Relaxed surfaces of HgHf9Sn2 (P4/mmm)

Miller indices refer to the conventional cell with roughly a = 4.4 Å, c = 13.2 Å. A slab's termination, or an adsorbate's site, needn't be the most stable one. Unless it was free, the lattice is the bulk crystal's, which may come from another functional.

A (001) slab (9 Hf, 1 Hg and 2 Sn atoms), relaxed in r2SCAN with the first 4 atoms held:
12
Lattice="4.4009 0 0 0 4.4009 0 0 0 26.0318" pbc="T T F"
Sn 0 0 11.941
Hf 2.2 2.2 11.975
Hf 2.2 0 14.158
Hf 0 2.2 14.158
Sn 0 0 7.493
Hf 2.2 2.2 7.596
Hf 2.2 0 9.733
Hf 0 2.2 9.733
Hg 0 0 16.343
Hf 2.2 2.2 16.407
Hf 2.2 0 18.507
Hf 0 2.2 18.507

A (100) slab (27 Hf, 3 Hg and 6 Sn atoms), relaxed in r2SCAN with the first 12 atoms held:
36
Lattice="4.4009 0 0 0 13.2154 0 0 0 26.0023" pbc="T T F"
Hg 0 0 11.901
Hf 2.2 2.187 11.901
Sn 0 4.404 11.901
Hf 2.2 6.608 11.901
Sn 0 8.811 11.901
Hf 2.2 11.029 11.901
Hf 2.2 0 14.101
Hf 0 2.187 14.101
Hf 2.2 4.37 14.101
Hf 0 6.608 14.101
Hf 2.2 8.845 14.101
Hf 0 11.029 14.101
Sn 0 4.43 7.425
Sn 0 8.786 7.425
Hg 0 0 7.596
Hf 2.2 2.276 7.581
Hf 2.2 6.608 7.563
Hf 2.2 10.94 7.581
Hf 2.2 0 9.64
Hf 0 2.245 9.67
Hf 2.2 4.394 9.694
Hf 0 6.608 9.702
Hf 2.2 8.821 9.694
Hf 0 10.97 9.67
Hg 0 0 16.296
Hf 2.2 2.198 16.337
Sn 0 4.396 16.304
Hf 2.2 6.608 16.31
Sn 0 8.82 16.304
Hf 2.2 11.018 16.337
Hf 2.2 4.392 18.429
Hf 0 6.608 18.425
Hf 2.2 8.824 18.429
Hf 2.2 0 18.493
Hf 0 2.181 18.457
Hf 0 11.035 18.457

A (113) slab (45 Hf, 5 Hg and 10 Sn atoms), relaxed in r2SCAN:
60
Lattice="6.2239 0 0 3.1119 16.1804 0 0 0 25.2069" pbc="T T F"
Sn 3.112 1.819 7.331
Sn 6.224 7.195 7.342
Hg 3.112 12.579 7.55
Hf 6.224 12.568 7.528
Hf 6.224 1.783 7.593
Hf 1.563 4.521 7.603
Hf 4.661 4.521 7.603
Hf 3.112 7.24 7.628
Hf 4.674 9.916 7.587
Hf 7.774 9.916 7.587
Hf 4.677 15.259 7.577
Hf 7.771 15.259 7.577
Hf 1.543 2.713 10.043
Hf 4.681 2.713 10.043
Sn 3.112 16.176 10.044
Hf 6.224 16.158 10.046
Sn 3.112 5.411 10.067
Hf 6.224 5.41 10.062
Hf 1.567 8.111 10.059
Hf 4.657 8.111 10.059
Hf 3.112 10.775 10.077
Hg 6.224 10.795 10.058
Hf 4.691 13.499 10.074
Hf 7.757 13.499 10.074
Hf 1.556 0.908 12.603
Hf 4.668 0.908 12.603
Hf 3.112 3.612 12.604
Sn 6.224 3.608 12.597
Hf 1.547 6.304 12.588
Hf 4.677 6.304 12.588
Hg 3.112 8.998 12.603
Hf 6.224 8.998 12.603
Hf 4.677 11.693 12.619
Hf 7.771 11.693 12.619
Hf 3.112 14.384 12.603
Sn 6.224 14.389 12.61
Hf 1.533 4.498 15.133
Hf 4.691 4.498 15.133
Hf 3.112 7.222 15.13
Hg 6.224 7.201 15.149
Hf 4.657 9.885 15.148
Hf 7.791 9.885 15.148
Sn 3.112 12.585 15.14
Hf 6.224 12.586 15.145
Sn 3.112 1.821 15.163
Hf 6.224 1.838 15.16
Hf 4.681 15.284 15.164
Hf 7.766 15.284 15.164
Hf 3.112 0.034 17.614
Hf 1.547 2.737 17.63
Hf 4.677 2.737 17.63
Hf 4.674 8.081 17.62
Hf 7.774 8.081 17.62
Hf 3.112 10.757 17.579
Hf 4.661 13.476 17.604
Hf 7.787 13.476 17.604
Hg 3.112 5.417 17.657
Hf 6.224 5.428 17.679
Sn 6.224 10.801 17.865
Sn 3.112 16.177 17.876

A (112) slab (72 Hf, 8 Hg and 16 Sn atoms), relaxed in r2SCAN:
96
Lattice="6.2239 0 0 0 29.2153 0 0 0 26.2613" pbc="T T F"
Hg 3.112 27.748 7.585
Hf 0 27.823 7.646
Hf 1.55 10.601 8.15
Hf 4.673 10.601 8.15
Hf 1.523 25.241 8.091
Hf 4.701 25.241 8.091
Sn 0 7.937 8.311
Sn 0 22.539 8.305
Hf 3.112 8.021 8.56
Hf 3.112 22.624 8.576
Hf 1.552 5.338 9.009
Hf 4.672 5.338 9.009
Hf 1.559 19.964 9.027
Hf 4.665 19.964 9.027
Sn 3.112 2.663 9.177
Sn 3.112 17.262 9.161
Hf 0 2.661 9.415
Hf 0 17.273 9.45
Hf 1.537 0.011 9.833
Hf 4.687 0.011 9.833
Hf 1.582 14.623 9.852
Hf 4.642 14.623 9.852
Hg 0 12.029 10.216
Hf 3.112 11.953 10.314
Hg 0 26.554 10.365
Hf 3.112 26.582 10.355
Hf 1.563 9.288 10.794
Hf 4.661 9.288 10.794
Hf 1.565 23.9 10.828
Hf 4.659 23.9 10.828
Hf 0 6.635 11.284
Sn 3.112 6.642 11.278
Hf 0 21.263 11.291
Sn 3.112 21.258 11.301
Hf 1.551 3.992 11.725
Hf 4.673 3.992 11.725
Hf 1.547 18.6 11.728
Hf 4.677 18.6 11.728
Hf 3.112 15.907 12.136
Sn 0 1.341 12.164
Hf 3.112 1.296 12.155
Sn 0 15.932 12.159
Hf 1.551 13.296 12.623
Hf 4.673 13.296 12.623
Hf 1.549 27.899 12.667
Hf 4.675 27.899 12.667
Hf 0 10.642 13.098
Hg 3.112 10.634 13.113
Hg 3.112 25.234 13.148
Hf 0 25.226 13.163
Hf 1.549 7.969 13.594
Hf 4.675 7.969 13.594
Hf 1.551 22.571 13.639
Hf 4.673 22.571 13.639
Sn 0 5.311 14.097
Hf 3.112 5.357 14.106
Sn 0 19.936 14.103
Hf 3.112 19.961 14.125
Hf 1.551 2.661 14.536
Hf 4.673 2.661 14.536
Hf 1.547 17.267 14.534
Hf 4.677 17.267 14.534
Hf 0 0.017 14.977
Sn 3.112 0.01 14.983
Hf 0 14.604 14.97
Sn 3.112 14.61 14.96
Hf 1.565 11.968 15.433
Hf 4.659 11.968 15.433
Hf 1.563 26.58 15.468
Hf 4.661 26.58 15.468
Hg 0 9.313 15.896
Hf 3.112 9.286 15.906
Hf 3.112 23.915 15.947
Hg 0 23.838 16.045
Hf 1.537 6.642 16.428
Hf 4.687 6.642 16.428
Hf 1.582 21.245 16.409
Hf 4.642 21.245 16.409
Hf 0 3.991 16.847
Hf 0 18.595 16.812
Sn 3.112 3.989 17.084
Sn 3.112 18.606 17.1
Hf 1.559 15.904 17.235
Hf 4.665 15.904 17.235
Hf 1.552 1.314 17.253
Hf 4.672 1.314 17.253
Hf 3.112 13.244 17.685
Hf 3.112 27.846 17.701
Sn 0 13.328 17.957
Sn 0 27.93 17.95
Hf 1.55 25.267 18.112
Hf 4.673 25.267 18.112
Hf 1.523 10.626 18.171
Hf 4.701 10.626 18.171
Hf 0 8.045 18.615
Hg 3.112 8.12 18.676
